Relaxed structures: Cc Cu2GeS3(010) on Pm-3m BaZrO3(110)

2 cells of Cu2GeS3(010) on 3 of BaZrO3(110), with [101] along [1-11]; the film is strained by −1.6% and −2.4% in the plane and +1.5% along its normal. The learned potential PET-MAD placed the film on the substrate, for up to three pairs of terminations. DFT then relaxed up to 6 Å on each side of the interface, with the rest of the substrate held and the rest of the film rigid, and the same atoms of each slab alone.

The interface (21 Ba, 32 Cu, 16 Ge, 63 O, 48 S and 21 Zr atoms), relaxed in r2SCAN+rVV10:
201
Lattice="4.1947 5.9322 0 -8.3894 5.9322 0 0 0 56" pbc="T T F"
O -6.289 4.788 6.623
O -2.095 4.788 6.623
O 2.1 4.788 6.623
Ba 0.002 0.053 7.617
O 0.003 2.798 7.565
Ba -4.193 5.985 7.617
Ba 0.002 5.985 7.617
O -4.192 8.73 7.565
O 0.003 8.73 7.565
Zr -2.096 3.191 7.689
Zr 2.099 3.191 7.689
Zr -2.096 9.123 7.689
O -6.291 7.266 9.011
O -2.097 7.266 9.011
O 2.098 7.266 9.011
O -2.099 4.259 9.337
O 2.096 4.259 9.337
O -2.099 10.191 9.337
O -4.194 5.914 10.619
O 0.001 5.914 10.619
Zr -6.292 5.969 10.621
Zr -2.097 5.969 10.621
Zr 2.097 5.969 10.621
O -4.194 11.846 10.619
Ba -4.194 2.973 10.667
Ba 0.001 2.973 10.667
Ba -4.194 8.905 10.667
O -2.097 1.483 12.119
O -6.292 4.449 12.119
O -2.097 4.449 12.119
O 2.097 4.449 12.119
O -6.292 7.415 12.119
O -2.097 7.415 12.119
Ba 0 0 13.602
O -4.195 2.966 13.602
Zr -2.097 2.966 13.602
O 0 2.966 13.602
Zr 2.097 2.966 13.602
Ba -4.195 5.932 13.602
Ba 0 5.932 13.602
O -4.195 8.898 13.602
Zr -2.097 8.898 13.602
O -2.097 1.483 15.085
O -6.292 4.449 15.085
O -2.097 4.449 15.085
O 2.097 4.449 15.085
O -6.292 7.415 15.085
O -2.097 7.415 15.085
O 0 0 16.568
Ba -4.195 2.966 16.568
Ba 0 2.966 16.568
Zr -6.292 5.932 16.568
O -4.195 5.932 16.568
Zr -2.097 5.932 16.568
O 0 5.932 16.568
Zr 2.097 5.932 16.568
Ba -4.195 8.898 16.568
O -2.097 1.483 18.051
O -6.292 4.449 18.051
O -2.097 4.449 18.051
O 2.097 4.449 18.051
O -6.292 7.415 18.051
O -2.097 7.415 18.051
Ba 0 0 19.534
O -4.195 2.966 19.534
Zr -2.097 2.966 19.534
O 0 2.966 19.534
Zr 2.097 2.966 19.534
Ba -4.195 5.932 19.534
Ba 0 5.932 19.534
O -4.195 8.898 19.534
Zr -2.097 8.898 19.534
O -2.097 1.483 21.017
O -6.292 4.449 21.017
O -2.097 4.449 21.017
O 2.097 4.449 21.017
O -6.292 7.415 21.017
O -2.097 7.415 21.017
Ba -4.22 8.916 22.445
Ba -4.162 2.962 22.475
Ba -0.002 2.976 22.512
O -8.387 5.931 22.506
O -4.194 5.938 22.497
Zr -2.083 5.899 22.467
O -0.004 5.944 22.451
Zr -6.289 5.962 22.525
Zr 2.077 5.962 22.519
O -2.083 4.301 23.791
O 2.108 4.303 23.831
O -2.102 7.372 23.991
O -6.298 4.526 24.078
O 2.095 7.237 24.132
O -6.294 7.327 24.119
O -4.214 2.986 25.279
Zr -2.088 8.837 25.305
O -4.17 8.876 25.303
Ba -0.052 0.051 25.43
O 0.001 2.948 25.369
Zr 2.113 3.122 25.408
Zr -2.126 3.124 25.48
Ba -4.136 5.946 25.484
Ba -0.053 5.949 25.755
O -2.245 4.71 26.5
O 2.218 4.677 26.618
O -1.924 7.528 26.905
S -2.01 1.664 28.019
S -2.462 10.398 28.047
Ge 0.255 2.301 28.254
S -4.7 7.555 28.318
Cu 2.001 5.341 28.424
Ge -2.565 8.151 28.409
S -0.062 4.516 28.618
Cu -4.874 5.429 28.932
Cu 0.955 8.093 29.86
S -1.249 7.534 30.098
Cu -3.265 11.178 30.114
S -3.362 4.446 30.212
S 0.755 1.524 30.335
S 2.992 4.479 30.259
Cu -1.293 5.278 30.274
Cu -5.529 8.163 30.342
Ge -4.28 5.293 32.041
Ge 2.014 5.337 32.042
S 1.775 7.521 31.992
Cu -2.222 8.143 32.035
S -0.168 4.504 32.127
S -4.372 7.49 32.14
S -2.246 10.409 32.098
Cu -0.294 2.253 32.163
S 0.825 1.569 33.998
S -3.276 4.492 33.975
S 3.016 4.492 33.975
Ge -7.417 5.319 34.038
Ge -1.125 5.319 34.038
S -1.273 7.501 33.998
Cu -5.405 8.154 34.014
Cu 0.887 8.154 34.014
S -0.181 4.51 35.849
Cu -4.337 5.219 35.843
Cu 1.955 5.219 35.843
S -2.278 10.442 35.849
Cu -0.143 2.253 35.915
S -4.375 7.475 35.91
S 1.917 7.475 35.91
Cu -2.24 8.185 35.915
Ge -3.221 2.351 37.723
Cu -1.208 5.194 37.74
Ge -5.318 8.283 37.723
Cu -3.305 11.126 37.74
S 0.918 1.53 37.785
S -3.367 4.533 37.762
S 2.925 4.533 37.762
S -1.179 7.462 37.785
S -4.325 7.458 39.645
S 1.968 7.458 39.645
Ge -0.076 2.353 39.708
S -0.224 4.535 39.668
Cu -4.357 5.188 39.684
Cu 1.936 5.188 39.684
Ge -2.174 8.286 39.708
S -2.321 10.467 39.668
S 0.868 1.543 41.519
S -1.229 7.476 41.519
Cu -5.386 8.185 41.513
Cu 0.906 8.185 41.513
S -3.327 4.509 41.58
S 2.966 4.509 41.58
Cu -1.192 5.219 41.585
Cu -3.289 11.151 41.585
Cu -0.159 2.228 43.41
Ge -4.269 5.317 43.393
Ge 2.023 5.317 43.393
S -4.416 7.499 43.432
S 1.877 7.499 43.432
Cu -2.256 8.16 43.41
S -0.13 4.496 43.455
S -2.228 10.429 43.455
S -3.286 4.509 45.327
S 3.006 4.509 45.327
Cu -5.42 8.162 45.334
Cu 0.872 8.162 45.334
S 0.808 1.565 45.351
Ge -7.412 5.312 45.37
Ge -1.12 5.312 45.37
S -1.289 7.498 45.351
S -0.168 4.494 47.167
S -2.265 10.427 47.167
Cu -4.291 5.237 47.268
Cu 2.001 5.237 47.268
S -4.383 7.521 47.262
S 1.909 7.521 47.262
Cu -0.059 2.196 47.371
Cu -2.157 8.128 47.371
Cu -1.589 5.513 48.523
Cu -3.686 11.445 48.523
Ge -5.782 8.452 48.653
Ge 0.51 8.452 48.653
S -3.429 4.556 49.295
S 2.863 4.556 49.295
S 0.824 1.586 49.402
S -1.274 7.518 49.402

The strained slab of Cc Cu2GeS3(010) alone (32 Cu, 16 Ge and 48 S atoms), relaxed in r2SCAN+rVV10:
96
Lattice="4.1947 5.9322 0 -8.3894 5.9322 0 0 0 34.56" pbc="T T F"
S -4.447 7.517 6.588
S 1.843 7.514 6.586
S -0.301 4.574 6.687
S -2.396 10.509 6.686
Ge -0.598 2.553 7.404
Cu -4.76 5.521 7.446
Cu 1.531 5.519 7.445
Ge -2.693 8.487 7.403
Cu -5.297 8.166 8.598
Cu 0.998 8.168 8.597
S 0.865 1.597 8.73
Cu -1.18 5.243 8.692
S -1.231 7.531 8.73
Cu -3.278 11.173 8.691
S -3.341 4.517 8.829
S 2.95 4.516 8.829
Cu -0.186 2.247 10.639
Ge -4.29 5.34 10.631
Ge 2.002 5.34 10.631
S -4.452 7.527 10.643
S 1.841 7.527 10.643
Cu -2.283 8.179 10.639
S -0.165 4.524 10.666
S -2.263 10.456 10.666
S -3.303 4.508 12.542
S 2.989 4.508 12.542
S 0.798 1.586 12.565
Ge -7.444 5.336 12.604
Ge -1.152 5.336 12.604
S -1.3 7.518 12.565
Cu -5.432 8.171 12.581
Cu 0.86 8.171 12.581
S -0.208 4.526 14.415
Cu -4.364 5.236 14.41
Cu 1.928 5.236 14.41
S -2.305 10.458 14.415
Cu -0.17 2.27 14.482
S -4.402 7.492 14.477
S 1.89 7.492 14.477
Cu -2.267 8.202 14.482
Ge -3.248 2.367 16.29
S -3.394 4.55 16.328
S 2.898 4.55 16.328
Cu -1.235 5.21 16.306
Ge -5.345 8.299 16.29
Cu -3.332 11.142 16.306
S 0.891 1.547 16.352
S -1.206 7.479 16.352
S -0.251 4.552 18.235
S -4.351 7.475 18.212
S 1.941 7.475 18.212
S -2.348 10.484 18.235
Ge -0.103 2.37 18.275
Cu -4.383 5.205 18.251
Cu 1.909 5.205 18.251
Ge -2.201 8.302 18.275
S 0.841 1.56 20.086
S -3.353 4.526 20.147
S 2.939 4.526 20.147
S -1.256 7.492 20.086
Cu -5.413 8.202 20.08
Cu 0.879 8.202 20.08
Cu -1.218 5.236 20.152
Cu -3.316 11.168 20.152
Cu -0.186 2.244 21.977
S -0.157 4.513 22.022
Ge -4.296 5.333 21.96
Ge 1.996 5.333 21.96
S -4.442 7.516 21.998
S 1.85 7.516 21.998
Cu -2.283 8.176 21.977
S -2.255 10.445 22.022
S 0.781 1.582 23.918
S -3.313 4.526 23.894
S 2.979 4.526 23.894
Ge -7.439 5.329 23.936
Ge -1.147 5.329 23.936
S -1.316 7.514 23.918
Cu -5.447 8.178 23.901
Cu 0.845 8.178 23.901
S -0.195 4.511 25.733
S -2.292 10.443 25.733
Cu -4.318 5.253 25.835
Cu 1.974 5.253 25.835
S -4.41 7.538 25.829
S 1.882 7.538 25.829
Cu -0.086 2.212 25.938
Cu -2.184 8.144 25.938
Cu -1.616 5.53 27.09
Cu -3.713 11.462 27.09
Ge -5.809 8.469 27.22
Ge 0.483 8.469 27.22
S -3.456 4.573 27.862
S 2.836 4.573 27.862
S 0.797 1.602 27.969
S -1.301 7.534 27.969
